Relaxed structures from a DFT study of interstitial Ni in NiSi2 (Fm-3m)

They can include metastable forms and reference structures, such as a clean host or a free molecule. Learned potentials proposed many of the starting structures, and made any amorphous part.

A periodic cell (32 Ni and 64 Si atoms), relaxed in r2SCAN:
96
Lattice="-10.7722 0 0 0 0 -10.7722 0 -10.7722 0" pbc="T T T"
Si -9.426 -9.426 -9.426
Si -6.733 -9.426 -9.426
Si -4.04 -9.426 -9.426
Si -1.347 -9.426 -9.426
Si -9.426 -6.733 -9.426
Si -6.733 -6.733 -9.426
Si -4.04 -6.733 -9.426
Si -1.347 -6.733 -9.426
Si -9.426 -4.04 -9.426
Si -6.733 -4.04 -9.426
Si -4.04 -4.04 -9.426
Si -1.347 -4.04 -9.426
Si -9.426 -1.347 -9.426
Si -6.733 -1.347 -9.426
Si -4.04 -1.347 -9.426
Si -1.347 -1.347 -9.426
Ni -5.386 -8.079 -8.079
Ni 0 -8.079 -8.079
Ni -8.079 -5.386 -8.079
Ni -2.693 -5.386 -8.079
Ni -5.386 -2.693 -8.079
Ni 0 -2.693 -8.079
Ni -8.079 0 -8.079
Ni -2.693 0 -8.079
Si -9.426 -9.426 -6.733
Si -6.733 -9.426 -6.733
Si -4.04 -9.426 -6.733
Si -1.347 -9.426 -6.733
Si -9.426 -6.733 -6.733
Si -6.733 -6.733 -6.733
Si -4.04 -6.733 -6.733
Si -1.347 -6.733 -6.733
Si -9.426 -4.04 -6.733
Si -6.733 -4.04 -6.733
Si -4.04 -4.04 -6.733
Si -1.347 -4.04 -6.733
Si -9.426 -1.347 -6.733
Si -6.733 -1.347 -6.733
Si -4.04 -1.347 -6.733
Si -1.347 -1.347 -6.733
Ni -8.079 -8.079 -5.386
Ni -2.693 -8.079 -5.386
Ni -5.386 -5.386 -5.386
Ni 0 -5.386 -5.386
Ni -8.079 -2.693 -5.386
Ni -2.693 -2.693 -5.386
Ni -5.386 0 -5.386
Ni 0 0 -5.386
Si -9.426 -9.426 -4.04
Si -6.733 -9.426 -4.04
Si -4.04 -9.426 -4.04
Si -1.347 -9.426 -4.04
Si -9.426 -6.733 -4.04
Si -6.733 -6.733 -4.04
Si -4.04 -6.733 -4.04
Si -1.347 -6.733 -4.04
Si -9.426 -4.04 -4.04
Si -6.733 -4.04 -4.04
Si -4.04 -4.04 -4.04
Si -1.347 -4.04 -4.04
Si -9.426 -1.347 -4.04
Si -6.733 -1.347 -4.04
Si -4.04 -1.347 -4.04
Si -1.347 -1.347 -4.04
Ni -5.386 -8.079 -2.693
Ni 0 -8.079 -2.693
Ni -8.079 -5.386 -2.693
Ni -2.693 -5.386 -2.693
Ni -5.386 -2.693 -2.693
Ni 0 -2.693 -2.693
Ni -8.079 0 -2.693
Ni -2.693 0 -2.693
Si -9.426 -9.426 -1.347
Si -6.733 -9.426 -1.347
Si -4.04 -9.426 -1.347
Si -1.347 -9.426 -1.347
Si -9.426 -6.733 -1.347
Si -6.733 -6.733 -1.347
Si -4.04 -6.733 -1.347
Si -1.347 -6.733 -1.347
Si -9.426 -4.04 -1.347
Si -6.733 -4.04 -1.347
Si -4.04 -4.04 -1.347
Si -1.347 -4.04 -1.347
Si -9.426 -1.347 -1.347
Si -6.733 -1.347 -1.347
Si -4.04 -1.347 -1.347
Si -1.347 -1.347 -1.347
Ni -8.079 -8.079 0
Ni -2.693 -8.079 0
Ni -5.386 -5.386 0
Ni 0 -5.386 0
Ni -8.079 -2.693 0
Ni -2.693 -2.693 0
Ni -5.386 0 0
Ni 0 0 0

A periodic cell (33 Ni and 64 Si atoms), relaxed in r2SCAN:
97
Lattice="-10.7722 0 0 0 0 -10.7722 0 -10.7722 0" pbc="T T T"
Si -9.471 -9.471 -9.472
Si -6.687 -9.471 -9.472
Si -9.471 -6.688 -9.472
Si -6.687 -6.688 -9.472
Si -4.036 -9.43 -9.43
Si -1.349 -9.43 -9.43
Si -4.036 -6.729 -9.43
Si -1.35 -6.729 -9.43
Si -9.43 -4.037 -9.43
Si -6.729 -4.037 -9.43
Si -4.034 -4.034 -9.43
Si -1.352 -4.034 -9.43
Si -4.034 -1.353 -9.43
Si -1.352 -1.353 -9.43
Si -9.429 -1.35 -9.43
Si -6.729 -1.35 -9.43
Ni -8.079 -8.079 -8.084
Ni -5.364 -8.08 -8.08
Ni -0.022 -8.08 -8.08
Ni -8.079 -5.365 -8.08
Ni -2.693 -5.381 -8.08
Ni -5.381 -2.693 -8.08
Ni -0.005 -2.694 -8.08
Ni -8.079 -0.022 -8.08
Ni -2.693 -0.005 -8.08
Si -9.47 -9.471 -6.689
Si -6.688 -9.471 -6.689
Si -4.037 -9.43 -6.73
Si -1.349 -9.43 -6.73
Si -9.471 -6.688 -6.689
Si -6.688 -6.688 -6.689
Si -4.037 -6.729 -6.73
Si -1.349 -6.729 -6.73
Si -9.429 -4.037 -6.73
Si -6.729 -4.037 -6.73
Si -4.034 -4.034 -6.73
Si -1.352 -4.034 -6.73
Si -4.034 -1.353 -6.73
Si -1.352 -1.353 -6.73
Si -9.429 -1.35 -6.73
Si -6.729 -1.35 -6.73
Ni -8.079 -8.08 -5.366
Ni -2.693 -8.08 -5.382
Ni -5.363 -5.364 -5.364
Ni -0.023 -5.364 -5.364
Ni -8.079 -2.693 -5.382
Ni -2.693 -2.693 -5.382
Ni -5.363 -0.024 -5.364
Ni -0.023 -0.023 -5.364
Si -9.429 -9.43 -4.038
Si -6.729 -9.43 -4.038
Si -4.034 -9.43 -4.035
Si -1.352 -9.43 -4.035
Si -9.429 -6.729 -4.038
Si -6.729 -6.729 -4.038
Si -4.034 -6.73 -4.035
Si -1.352 -6.73 -4.035
Si -9.429 -4.034 -4.035
Si -6.729 -4.034 -4.035
Si -4.031 -4.032 -4.032
Si -1.355 -4.032 -4.032
Si -9.429 -1.353 -4.035
Si -6.729 -1.353 -4.035
Si -4.031 -1.356 -4.032
Si -1.355 -1.355 -4.032
Ni -5.381 -8.08 -2.694
Ni -0.005 -8.08 -2.694
Ni -8.079 -5.382 -2.694
Ni -2.693 -5.382 -2.694
Ni -5.381 -2.694 -2.694
Ni -0.005 -2.693 -2.694
Ni -8.079 -0.006 -2.694
Ni -2.693 -0.005 -2.694
Si -9.429 -9.43 -1.351
Si -6.729 -9.43 -1.351
Si -4.034 -9.43 -1.353
Si -1.352 -9.43 -1.353
Si -9.43 -6.729 -1.351
Si -6.729 -6.729 -1.351
Si -4.034 -6.73 -1.353
Si -1.352 -6.73 -1.353
Si -9.429 -4.034 -1.353
Si -6.729 -4.034 -1.353
Si -4.031 -4.032 -1.356
Si -1.355 -4.031 -1.356
Si -9.429 -1.353 -1.353
Si -6.729 -1.353 -1.353
Si -4.031 -1.356 -1.356
Si -1.355 -1.356 -1.356
Ni -8.079 -8.08 -0.024
Ni -2.693 -8.08 -0.006
Ni -5.363 -5.364 -0.024
Ni -0.023 -5.364 -0.024
Ni -8.079 -2.693 -0.006
Ni -2.693 -2.694 -0.006
Ni -5.363 -0.024 -0.024
Ni -0.023 -0.024 -0.024

A periodic cell (33 Ni and 64 Si atoms), relaxed in r2SCAN:
97
Lattice="-10.7722 0 0 0 0 -10.7722 0 -10.7722 0" pbc="T T T"
Ni -5.364 -5.393 -10.753
Ni -8.085 -2.672 -10.753
Ni -8.083 -8.075 -10.735
Ni -10.767 -5.392 -10.735
Si -9.459 -9.472 -9.472
Si -4.055 -9.469 -9.469
Si -1.45 -9.531 -9.531
Si -1.391 -6.767 -9.472
Si -4.068 -1.376 -9.458
Si -1.388 -1.363 -9.469
Si -6.733 -9.441 -9.441
Si -6.736 -6.724 -9.413
Si -4.015 -6.74 -9.435
Si -4.029 -4.051 -9.415
Si -9.415 -4.045 -9.413
Si -6.72 -4.029 -9.434
Si -1.361 -4.041 -9.441
Si -9.432 -1.323 -9.435
Si -6.743 -1.337 -9.415
Si -9.457 -6.766 -9.28
Ni -0.197 -8.278 -8.278
Ni -8.083 -10.735 -8.075
Ni -5.339 -8.127 -8.127
Ni -2.654 -5.392 -8.075
Ni -5.381 -2.689 -8.092
Ni -0.046 -2.647 -8.127
Ni -2.75 -0.058 -8.106
Ni -8.001 -5.309 -8.044
Ni -9.634 -6.943 -6.943
Si -1.391 -9.472 -6.767
Si -9.457 -9.279 -6.766
Si -6.569 -6.798 -6.798
Si -3.96 -6.754 -6.754
Si -1.199 -6.766 -6.766
Si -9.489 -3.878 -6.798
Si -9.445 -1.268 -6.754
Si -6.736 -9.413 -6.724
Si -4.015 -9.435 -6.741
Si -6.681 -3.989 -6.674
Si -4.002 -4.027 -6.749
Si -1.332 -4.045 -6.724
Si -4.055 -1.363 -6.731
Si -6.718 -1.31 -6.749
Si -1.355 -1.323 -6.741
Si -8.398 -5.706 -5.706
Ni -5.364 -10.753 -5.393
Ni -10.767 -10.735 -5.392
Ni -2.654 -8.075 -5.392
Ni -5.259 -5.395 -5.395
Ni -2.672 -2.672 -5.393
Ni -8.086 -2.568 -5.395
Ni -8.001 -8.043 -5.309
Ni -10.735 -5.309 -5.309
Si -4.029 -9.415 -4.051
Si -6.821 -4.13 -4.13
Si -4.063 -1.371 -4.058
Si -1.334 -1.337 -4.051
Si -9.415 -9.413 -4.045
Si -6.72 -9.434 -4.029
Si -1.361 -9.441 -4.041
Si -6.681 -6.673 -3.989
Si -4.002 -6.748 -4.027
Si -1.332 -6.724 -4.045
Si -9.365 -3.989 -3.989
Si -4.001 -4.035 -4.036
Si -1.353 -4.029 -4.029
Si -9.44 -1.31 -4.027
Si -6.727 -1.31 -4.036
Si -9.489 -6.798 -3.878
Ni -8.085 -10.753 -2.672
Ni -5.381 -8.092 -2.689
Ni -2.672 -5.393 -2.672
Ni -5.426 -2.735 -2.735
Ni -0.011 -2.689 -2.689
Ni -2.725 -0.034 -2.713
Ni -0.046 -8.127 -2.647
Ni -8.086 -5.395 -2.568
Si -4.068 -9.458 -1.376
Si -1.388 -9.469 -1.363
Si -4.055 -6.731 -1.363
Si -4.063 -4.058 -1.371
Si -9.422 -1.363 -1.363
Si -6.75 -1.371 -1.371
Si -4.072 -1.381 -1.381
Si -1.377 -1.376 -1.376
Si -9.432 -9.435 -1.323
Si -6.743 -9.415 -1.337
Si -9.445 -6.754 -1.268
Si -6.718 -6.748 -1.311
Si -1.355 -6.74 -1.323
Si -1.334 -4.051 -1.337
Si -9.44 -4.027 -1.31
Si -6.727 -4.035 -1.31
Ni -2.75 -8.106 -0.058
Ni -0.025 -0.058 -0.058
Ni -2.725 -2.713 -0.034
Ni -5.404 -0.034 -0.034
